Relaxed surfaces of W2Ti21O48 (Pmm2)

Miller indices refer to the conventional cell with roughly a = 19.6 Å, b = 6.5 Å, c = 5.9 Å. A slab's termination, or an adsorbate's site, needn't be the most stable one. Unless it was free, the lattice is the bulk crystal's, which may come from another functional.

A (010) slab with H added as an adsorbate (HO96Ti42W4, net moment 1 μB), relaxed in r2SCAN+U with the first 42 atoms held:
143
Lattice="5.9569 0 0 0 19.6209 0 0 0 27.0991" pbc="T T F"
O 0.03 0.001 6.031
O 2.979 0.001 6.268
O 0.003 6.584 6.307
O 2.978 6.565 6.303
O 0.002 13.05 6.3
O 2.977 13.044 6.309
Ti 1.428 0.001 7.242
Ti 4.6 0.001 7.206
O 1.5 2.092 7.314
O 4.463 2.094 7.295
O 1.479 4.514 7.345
O 4.481 4.516 7.347
O 4.461 8.611 7.335
O 4.475 11.011 7.335
O 1.484 15.108 7.345
O 4.476 15.106 7.346
O 1.498 17.53 7.316
O 4.465 17.529 7.296
Ti 1.495 6.5 7.367
Ti 4.469 6.5 7.369
O 1.498 8.611 7.353
O 1.481 11.011 7.352
Ti 1.486 13.121 7.367
Ti 4.476 13.121 7.369
Ti 0.001 3.242 7.635
Ti 2.98 3.276 7.628
Ti 0 9.706 7.569
Ti 2.98 9.914 7.572
Ti 2.98 16.349 7.629
Ti 0 16.376 7.635
O 5.939 0.002 8.488
O 2.982 6.586 8.828
O 5.949 6.607 8.828
O 2.982 13.024 8.83
O 5.949 13.028 8.825
O 2.946 0 8.871
O 5.95 3.303 9.463
O 2.978 3.375 9.453
O 3.023 9.81 9.484
O 5.914 9.81 9.483
O 2.978 16.246 9.453
O 5.95 16.318 9.463
Ti 0.027 6.504 10.634
Ti 2.944 6.492 10.633
Ti 0.031 13.114 10.633
Ti 2.949 13.129 10.634
W 3.096 -0.001 10.652
O 1.67 1.355 10.83
O 4.306 1.392 10.804
O 1.479 5.33 10.794
O 4.47 5.341 10.809
O 1.491 7.879 10.792
O 4.461 7.917 10.832
O 1.49 11.739 10.791
O 4.465 11.701 10.83
O 1.483 14.287 10.796
O 4.473 14.277 10.808
O 4.308 18.23 10.802
O 1.673 18.264 10.83
Ti 1.482 3.101 10.857
Ti 4.462 3.253 10.91
Ti 1.495 9.811 10.854
W 4.47 9.809 10.851
Ti 4.467 16.368 10.909
Ti 1.488 16.517 10.858
O 5.945 3.293 12.054
O 2.978 3.381 12.065
O 0.039 9.807 12.143
O 2.94 9.809 12.144
O 2.986 16.238 12.06
O 5.951 16.321 12.052
O 0.009 19.607 12.696
O 2.995 0.001 12.758
O 2.967 6.597 12.806
O 5.95 6.609 12.803
O 0.001 13.002 12.803
O 2.981 13.012 12.805
Ti 1.479 6.495 13.926
Ti 4.46 6.488 13.921
Ti 1.489 13.119 13.923
Ti 4.471 13.12 13.925
Ti 1.373 19.612 13.862
Ti 4.611 19.614 13.886
O 1.507 17.573 14.044
O 1.499 2.038 14.053
O 4.446 2.035 14.056
O 1.461 4.613 14.082
O 4.474 4.611 14.069
O 4.459 8.541 14.133
Ti 0.065 9.806 14.144
Ti 3.045 9.806 14.148
O 4.464 11.068 14.136
O 1.479 14.995 14.067
O 4.488 14.999 14.074
O 4.468 17.572 14.056
Ti 5.947 3.243 14.225
Ti 2.968 3.251 14.191
O 1.483 8.538 14.17
O 1.484 11.069 14.169
Ti 0.011 16.367 14.222
Ti 2.987 16.355 14.196
O 0.02 0.008 15.143
O 3.019 19.577 15.336
O 2.97 6.557 15.363
O 5.937 6.572 15.359
O 0.004 13.042 15.36
O 2.983 13.051 15.361
O 2.976 16.279 16.043
O 2.959 3.336 16.056
O 5.909 3.287 16.066
O 0.025 16.318 16.067
O 3.008 9.808 16.193
O 5.923 9.805 16.195
Ti 2.942 6.512 17.133
Ti 5.945 6.538 17.129
Ti 0.041 13.086 17.131
Ti 2.963 13.103 17.133
W 3.113 19.508 17.112
H 0.722 0.806 17.446
O 1.447 5.373 17.445
Ti 1.489 9.802 17.375
O 4.361 18.272 17.445
O 1.576 1.266 17.472
Ti 4.394 3.223 17.545
Ti 1.444 3.277 17.533
O 4.452 5.412 17.502
O 1.481 7.83 17.5
O 4.448 7.868 17.484
O 4.47 11.747 17.495
O 1.498 11.777 17.497
O 1.498 14.238 17.451
O 4.489 14.202 17.491
Ti 4.526 16.307 17.538
Ti 1.547 16.463 17.54
O 4.152 1.307 17.616
O 1.742 18.378 17.627
W 4.466 9.815 17.674
O 5.913 3.283 18.574
O 2.909 3.434 18.594
O 3.017 16.211 18.58
O 0.039 16.298 18.586
O 3.005 9.806 18.71
O 5.925 9.8 18.711

A (010) slab with H added as an adsorbate (HO96Ti42W4, net moment 1 μB), relaxed in r2SCAN+U with the first 41 atoms held:
143
Lattice="5.9569 0 0 0 19.6209 0 0 0 27.0991" pbc="T T F"
O 3.008 9.811 6.031
O 5.919 9.811 6.039
O 5.953 3.362 6.194
O 2.969 3.458 6.2
O 2.97 16.164 6.2
O 5.953 16.259 6.194
O 1.685 1.284 7.114
O 4.264 1.285 7.099
W 4.458 9.811 7.072
O 1.685 18.34 7.109
O 4.264 18.331 7.109
Ti 1.485 3.135 7.236
Ti 4.457 3.139 7.228
O 4.473 5.474 7.18
O 1.493 7.851 7.176
O 4.459 7.89 7.248
O 4.459 11.732 7.247
O 1.492 11.771 7.176
O 4.473 14.148 7.18
Ti 1.483 16.489 7.235
Ti 4.456 16.478 7.229
O 1.475 5.414 7.263
O 1.474 14.207 7.263
Ti 1.483 9.81 7.352
W 2.978 0 7.485
Ti 0.016 6.522 7.511
Ti 2.954 6.496 7.509
Ti 0.017 13.098 7.511
Ti 2.954 13.125 7.509
O 2.996 9.811 8.568
O 5.941 9.811 8.572
O 5.948 3.301 8.71
O 2.981 3.358 8.72
O 2.98 16.261 8.72
O 5.95 16.319 8.71
O 2.979 0 9.291
O 2.976 6.592 9.336
O 5.952 6.604 9.335
O 2.976 13.029 9.336
O 5.952 13.017 9.335
O 0 0 9.4
Ti 2.974 3.262 10.52
Ti 5.954 3.264 10.509
Ti 2.979 9.804 10.535
Ti 5.95 9.817 10.536
Ti 2.974 16.359 10.52
Ti 5.954 16.357 10.508
Ti 4.619 0 10.625
O 1.488 8.555 10.594
O 4.464 8.557 10.61
O 1.487 11.065 10.595
O 4.465 11.063 10.61
Ti 1.361 0 10.737
O 1.501 2.021 10.67
O 4.447 2.02 10.656
O 1.468 4.61 10.668
O 4.48 4.609 10.675
O 1.468 15.011 10.669
O 4.48 15.012 10.675
O 1.501 17.6 10.67
O 4.447 17.601 10.655
Ti 1.485 6.508 10.77
Ti 4.465 6.504 10.766
Ti 1.485 13.113 10.769
Ti 4.465 13.117 10.766
O 5.946 0 11.876
O 2.977 6.598 11.919
O 5.951 6.608 11.921
O 2.977 13.023 11.919
O 5.951 13.013 11.921
O 2.972 0 11.995
O 5.943 3.288 12.649
O 2.975 3.378 12.648
O 0.015 9.81 12.601
O 2.958 9.81 12.599
O 2.975 16.243 12.648
O 5.943 16.334 12.649
Ti 1.482 3.081 13.814
Ti 4.459 3.296 13.751
Ti 1.488 9.811 13.791
Ti 4.46 16.325 13.752
Ti 1.482 16.541 13.815
W 3.128 0 13.948
O 1.66 1.345 13.93
O 4.31 1.397 13.935
O 4.469 5.335 13.942
W 4.465 9.811 13.872
O 4.469 14.286 13.941
O 4.31 18.225 13.936
O 1.66 18.276 13.931
O 1.479 5.329 13.967
O 1.488 7.87 13.958
O 4.461 7.923 13.965
O 4.461 11.698 13.966
O 1.488 11.75 13.958
O 1.48 14.292 13.966
Ti 0.033 6.506 14.139
Ti 2.936 6.496 14.139
Ti 0.033 13.116 14.138
Ti 2.936 13.125 14.139
O 5.95 3.302 15.189
O 2.972 3.364 15.21
O 0.025 9.811 15.226
O 2.947 9.809 15.226
O 2.973 16.257 15.211
O 5.95 16.318 15.189
O 2.99 0.001 15.897
O 2.978 6.564 15.964
O 5.949 6.567 15.965
O 2.978 13.058 15.964
O 5.949 13.053 15.965
O 5.951 19.617 16.049
Ti 2.975 3.275 16.983
Ti 5.952 3.271 16.974
Ti 2.975 16.347 16.983
Ti 5.952 16.349 16.975
Ti 0.001 9.818 17.056
Ti 2.971 9.803 17.056
Ti 1.358 0.001 17.267
Ti 4.587 0.001 17.256
O 4.464 2.05 17.301
O 1.486 2.051 17.299
O 4.47 4.509 17.35
O 1.486 17.568 17.302
O 4.464 17.569 17.304
O 1.478 4.51 17.35
O 1.485 8.59 17.373
O 4.463 8.591 17.357
O 1.486 11.03 17.373
O 4.464 11.029 17.356
O 1.479 15.11 17.351
O 4.469 15.111 17.351
Ti 1.484 6.518 17.457
Ti 4.464 6.518 17.45
Ti 1.484 13.103 17.457
Ti 4.464 13.103 17.45
O 0.001 0.001 18.496
O 2.976 -0.001 18.501
O 2.975 6.544 18.504
O 5.952 6.549 18.506
O 2.975 13.075 18.504
O 5.952 13.07 18.506
H 2.984 19.579 19.46

A (010) slab with H added as an adsorbate (HO96Ti42W4, net moment 1 μB), relaxed in r2SCAN+U with the first 42 atoms held:
143
Lattice="5.9569 0 0 0 19.6209 0 0 0 27.0991" pbc="T T F"
O 0.03 0.001 6.031
O 2.979 0.001 6.268
O 0.003 6.584 6.307
O 2.978 6.565 6.303
O 0.002 13.05 6.3
O 2.977 13.044 6.309
Ti 1.428 0.001 7.242
Ti 4.6 0.001 7.206
O 1.5 2.092 7.314
O 4.463 2.094 7.295
O 1.479 4.514 7.345
O 4.481 4.516 7.347
O 4.461 8.611 7.335
O 4.475 11.011 7.335
O 1.484 15.108 7.345
O 4.476 15.106 7.346
O 1.498 17.53 7.316
O 4.465 17.529 7.296
Ti 1.495 6.5 7.367
Ti 4.469 6.5 7.369
O 1.498 8.611 7.353
O 1.481 11.011 7.352
Ti 1.486 13.121 7.367
Ti 4.476 13.121 7.369
Ti 0.001 3.242 7.635
Ti 2.98 3.276 7.628
Ti 0 9.706 7.569
Ti 2.98 9.914 7.572
Ti 2.98 16.349 7.629
Ti 0 16.376 7.635
O 5.939 0.002 8.488
O 2.982 6.586 8.828
O 5.949 6.607 8.828
O 2.982 13.024 8.83
O 5.949 13.028 8.825
O 2.946 0 8.871
O 5.95 3.303 9.463
O 2.978 3.375 9.453
O 3.023 9.81 9.484
O 5.914 9.81 9.483
O 2.978 16.246 9.453
O 5.95 16.318 9.463
Ti 0.03 6.505 10.638
Ti 2.948 6.491 10.636
Ti 0.032 13.112 10.634
Ti 2.947 13.127 10.636
W 3.104 19.601 10.656
O 1.668 1.368 10.817
O 4.304 1.403 10.794
Ti 1.482 3.098 10.841
O 1.483 5.326 10.792
O 4.471 5.335 10.807
O 1.492 7.876 10.793
O 4.463 7.915 10.83
O 1.49 11.741 10.791
O 4.464 11.702 10.829
O 1.482 14.291 10.792
O 4.473 14.279 10.807
O 4.314 18.231 10.794
O 1.675 18.27 10.829
Ti 4.485 3.243 10.889
Ti 1.495 9.81 10.856
W 4.47 9.81 10.85
Ti 4.467 16.349 10.912
Ti 1.487 16.514 10.858
O 5.95 16.324 12.046
O 5.947 3.295 12.052
O 2.984 3.379 12.08
O 0.04 9.809 12.14
O 2.94 9.809 12.142
O 2.984 16.24 12.052
O 2.989 0.021 12.741
O 5.943 19.618 12.687
O 2.975 6.594 12.806
O 5.955 6.607 12.804
O 2.976 13.022 12.804
O 5.956 13.012 12.802
Ti 1.364 19.604 13.836
Ti 1.486 6.516 13.933
Ti 4.467 6.51 13.932
Ti 1.487 13.13 13.929
Ti 4.468 13.133 13.927
Ti 4.609 19.608 13.91
O 1.498 2.052 14.041
O 1.501 17.583 14.034
O 4.456 2.051 14.062
Ti 2.974 3.245 14.062
O 1.472 4.612 14.079
O 4.482 4.609 14.075
O 4.462 8.542 14.129
O 4.466 11.072 14.13
O 1.471 15.009 14.076
O 4.484 15.012 14.068
O 4.455 17.585 14.051
Ti 5.954 3.274 14.229
O 1.485 8.541 14.161
Ti 0.067 9.818 14.151
Ti 3.048 9.815 14.154
O 1.486 11.074 14.163
Ti 2.978 16.36 14.214
Ti 5.956 16.377 14.24
O 0.019 0.008 15.125
O 2.977 19.613 15.328
O 2.978 6.559 15.359
O 5.95 6.569 15.354
O 2.979 13.062 15.355
O 5.951 13.051 15.354
O 2.981 16.295 16.046
O 2.977 3.315 16.054
O 5.952 3.309 16.096
O 5.951 16.349 16.069
O 3.009 9.81 16.185
O 5.928 9.809 16.186
Ti 0.016 6.514 17.135
Ti 2.957 6.505 17.139
Ti 0.015 13.106 17.132
Ti 2.958 13.124 17.134
W 2.972 19.587 17.111
Ti 1.571 3.14 17.425
Ti 4.384 3.142 17.436
O 1.477 5.367 17.448
Ti 1.49 9.814 17.388
O 1.478 14.253 17.442
O 1.696 1.316 17.548
O 4.253 1.32 17.545
O 4.474 5.416 17.497
O 1.493 7.835 17.504
O 4.462 7.873 17.483
O 4.463 11.747 17.479
O 1.492 11.787 17.499
O 4.471 14.207 17.495
O 4.259 18.349 17.546
O 1.683 18.35 17.535
Ti 4.455 16.447 17.555
Ti 1.482 16.452 17.55
W 4.468 9.812 17.663
O 2.976 3.41 18.562
O 2.97 16.231 18.592
O 5.951 16.325 18.594
O 5.956 3.289 18.681
O 3.009 9.812 18.705
O 5.928 9.812 18.705
H 5.95 2.681 19.428

A (010) slab with H added as an adsorbate (HO96Ti42W4, net moment 1 μB), relaxed in r2SCAN+U with the first 42 atoms held:
143
Lattice="5.9569 0 0 0 19.6209 0 0 0 27.0991" pbc="T T F"
O 0.03 0.001 6.031
O 2.979 0.001 6.268
O 0.003 6.584 6.307
O 2.978 6.565 6.303
O 0.002 13.05 6.3
O 2.977 13.044 6.309
Ti 1.428 0.001 7.242
Ti 4.6 0.001 7.206
O 1.5 2.092 7.314
O 4.463 2.094 7.295
O 1.479 4.514 7.345
O 4.481 4.516 7.347
O 4.461 8.611 7.335
O 4.475 11.011 7.335
O 1.484 15.108 7.345
O 4.476 15.106 7.346
O 1.498 17.53 7.316
O 4.465 17.529 7.296
Ti 1.495 6.5 7.367
Ti 4.469 6.5 7.369
O 1.498 8.611 7.353
O 1.481 11.011 7.352
Ti 1.486 13.121 7.367
Ti 4.476 13.121 7.369
Ti 0.001 3.242 7.635
Ti 2.98 3.276 7.628
Ti 0 9.706 7.569
Ti 2.98 9.914 7.572
Ti 2.98 16.349 7.629
Ti 0 16.376 7.635
O 5.939 0.002 8.488
O 2.982 6.586 8.828
O 5.949 6.607 8.828
O 2.982 13.024 8.83
O 5.949 13.028 8.825
O 2.946 0 8.871
O 5.95 3.303 9.463
O 2.978 3.375 9.453
O 3.023 9.81 9.484
O 5.914 9.81 9.483
O 2.978 16.246 9.453
O 5.95 16.318 9.463
Ti 0.028 6.502 10.636
Ti 2.945 6.492 10.636
Ti 0.032 13.11 10.634
Ti 2.946 13.124 10.636
W 3.106 19.599 10.655
O 1.668 1.366 10.816
O 4.305 1.4 10.794
Ti 1.485 3.095 10.84
O 1.48 5.328 10.792
O 4.472 5.337 10.804
O 1.492 7.877 10.793
O 4.462 7.915 10.83
O 1.49 11.741 10.79
O 4.464 11.703 10.828
O 1.482 14.288 10.795
O 4.473 14.279 10.808
O 4.314 18.229 10.793
O 1.674 18.268 10.828
Ti 4.442 3.244 10.893
Ti 1.495 9.808 10.855
W 4.47 9.808 10.852
Ti 4.466 16.343 10.913
Ti 1.486 16.514 10.857
O 5.949 16.324 12.047
O 5.943 3.292 12.07
O 2.981 3.383 12.061
O 0.039 9.809 12.14
O 2.94 9.81 12.141
O 2.983 16.239 12.053
O 2.989 0.011 12.741
O 5.943 19.617 12.686
O 2.974 6.591 12.804
O 5.954 6.602 12.802
O 2.976 13.016 12.806
O 5.955 13.006 12.804
Ti 1.365 19.599 13.833
Ti 1.484 6.511 13.93
Ti 4.466 6.503 13.927
Ti 1.486 13.124 13.931
Ti 4.468 13.128 13.928
Ti 4.607 19.603 13.909
O 1.502 2.048 14.035
O 1.501 17.579 14.035
O 4.45 2.046 14.056
Ti 0.002 3.228 14.091
O 1.464 4.607 14.077
O 4.483 4.606 14.072
O 4.462 8.538 14.124
O 4.466 11.065 14.135
O 1.47 15.004 14.075
O 4.483 15.007 14.067
O 4.454 17.582 14.054
Ti 2.977 3.281 14.196
O 1.486 8.535 14.157
Ti 0.061 9.813 14.152
Ti 3.042 9.808 14.155
O 1.487 11.067 14.165
Ti 2.977 16.356 14.212
Ti 5.956 16.372 14.238
O 0.019 0.008 15.123
O 2.976 -0.001 15.33
O 2.977 6.552 15.354
O 5.95 6.567 15.353
O 5.951 13.046 15.356
O 2.979 13.056 15.357
O 2.98 16.289 16.044
O 5.949 3.233 16.066
O 2.976 3.354 16.069
O 5.951 16.344 16.067
O 3.008 9.793 16.186
O 5.928 9.792 16.187
Ti 0.015 6.508 17.131
Ti 2.956 6.476 17.133
Ti 0.014 13.095 17.135
Ti 2.957 13.112 17.137
W 2.972 19.594 17.111
Ti 1.415 3.126 17.428
Ti 4.524 3.133 17.435
O 1.475 5.343 17.432
Ti 1.489 9.798 17.39
O 1.478 14.241 17.448
O 4.473 5.389 17.481
O 1.492 7.813 17.506
O 4.461 7.853 17.486
O 4.463 11.73 17.48
O 1.491 11.771 17.498
O 4.471 14.195 17.498
Ti 1.482 16.452 17.547
O 1.684 18.352 17.53
O 4.259 18.351 17.535
O 1.706 1.326 17.568
O 4.236 1.331 17.569
Ti 4.455 16.448 17.55
W 4.466 9.796 17.662
O 5.951 3.277 18.562
O 2.97 16.231 18.588
O 5.951 16.324 18.59
O 2.97 3.461 18.689
O 3.008 9.794 18.705
O 5.926 9.794 18.704
H 2.964 2.897 19.47

A (010) slab with H added as an adsorbate (HO96Ti42W4, net moment 1 μB), relaxed in r2SCAN+U with the first 41 atoms held:
143
Lattice="5.9569 0 0 0 19.6209 0 0 0 27.0991" pbc="T T F"
O 3.008 9.811 6.031
O 5.919 9.811 6.039
O 5.953 3.362 6.194
O 2.969 3.458 6.2
O 2.97 16.164 6.2
O 5.953 16.259 6.194
O 1.685 1.284 7.114
O 4.264 1.285 7.099
W 4.458 9.811 7.072
O 1.685 18.34 7.109
O 4.264 18.331 7.109
Ti 1.485 3.135 7.236
Ti 4.457 3.139 7.228
O 4.473 5.474 7.18
O 1.493 7.851 7.176
O 4.459 7.89 7.248
O 4.459 11.732 7.247
O 1.492 11.771 7.176
O 4.473 14.148 7.18
Ti 1.483 16.489 7.235
Ti 4.456 16.478 7.229
O 1.475 5.414 7.263
O 1.474 14.207 7.263
Ti 1.483 9.81 7.352
W 2.978 0 7.485
Ti 0.016 6.522 7.511
Ti 2.954 6.496 7.509
Ti 0.017 13.098 7.511
Ti 2.954 13.125 7.509
O 2.996 9.811 8.568
O 5.941 9.811 8.572
O 5.948 3.301 8.71
O 2.981 3.358 8.72
O 2.98 16.261 8.72
O 5.95 16.319 8.71
O 2.979 0 9.291
O 2.976 6.592 9.336
O 5.952 6.604 9.335
O 2.976 13.029 9.336
O 5.952 13.017 9.335
O 0 0 9.4
Ti 2.975 3.261 10.52
Ti 5.954 3.266 10.508
Ti 0.009 9.81 10.536
Ti 2.994 9.811 10.535
Ti 2.975 16.359 10.52
Ti 5.954 16.355 10.508
Ti 4.617 -0.001 10.628
O 1.486 8.555 10.594
O 4.464 8.557 10.61
O 1.487 11.065 10.595
O 4.463 11.064 10.61
Ti 1.358 0 10.731
O 1.501 2.021 10.67
O 4.447 2.02 10.655
O 1.468 4.61 10.668
O 4.48 4.608 10.675
O 1.468 15.011 10.669
O 4.48 15.013 10.674
O 1.501 17.6 10.67
O 4.447 17.601 10.655
Ti 1.487 6.508 10.77
Ti 4.467 6.505 10.766
Ti 1.487 13.113 10.77
Ti 4.467 13.116 10.765
O 5.945 0 11.875
O 2.978 6.598 11.919
O 5.951 6.608 11.92
O 2.978 13.023 11.919
O 5.951 13.012 11.92
O 2.974 0.001 11.994
O 5.94 3.288 12.649
O 2.976 3.378 12.648
O 0.015 9.81 12.6
O 2.958 9.81 12.599
O 2.976 16.242 12.647
O 5.94 16.333 12.648
Ti 4.459 3.31 13.749
Ti 4.459 16.312 13.748
Ti 1.481 3.075 13.815
Ti 1.489 9.811 13.795
Ti 1.481 16.546 13.815
W 3.145 0 13.94
O 1.659 1.346 13.923
O 4.311 1.396 13.94
O 4.469 5.335 13.942
W 4.465 9.81 13.868
O 4.469 14.286 13.942
O 4.312 18.225 13.937
O 1.659 18.276 13.919
O 1.48 5.33 13.967
O 1.488 7.87 13.956
O 4.461 7.923 13.968
O 4.461 11.697 13.967
O 1.488 11.75 13.955
O 1.48 14.291 13.967
Ti 0.036 6.507 14.139
Ti 2.936 6.498 14.139
Ti 0.036 13.113 14.139
Ti 2.936 13.123 14.139
O 5.947 3.302 15.189
O 2.975 3.362 15.21
O 0.027 9.811 15.224
O 2.945 9.81 15.224
O 2.974 16.26 15.209
O 5.947 16.321 15.188
O 2.953 19.617 15.886
O 2.976 6.564 15.963
O 5.952 6.568 15.964
O 2.976 13.057 15.963
O 5.952 13.051 15.964
O 5.916 19.616 16.059
Ti 2.975 3.27 16.983
Ti 5.951 3.273 16.974
Ti 2.975 16.347 16.982
Ti 5.952 16.354 16.974
Ti 1.388 0.002 17.144
Ti 0 9.813 17.055
Ti 2.971 9.809 17.056
O 1.485 2.046 17.274
O 4.464 2.054 17.333
O 4.47 4.514 17.339
O 4.47 15.107 17.34
O 1.485 17.572 17.275
O 4.464 17.565 17.33
Ti 4.614 0 17.385
O 1.479 4.506 17.357
Ti 4.465 6.517 17.449
O 1.486 8.59 17.373
O 4.463 8.591 17.354
O 1.485 11.03 17.373
O 4.464 11.03 17.354
Ti 4.465 13.105 17.449
O 1.478 15.114 17.357
Ti 1.484 6.516 17.458
Ti 1.484 13.105 17.458
O 0.032 0.001 18.507
O 2.976 6.544 18.503
O 5.951 6.549 18.505
O 2.976 13.076 18.503
O 5.951 13.071 18.505
O 2.947 19.613 18.501
H 2.851 19.57 19.453
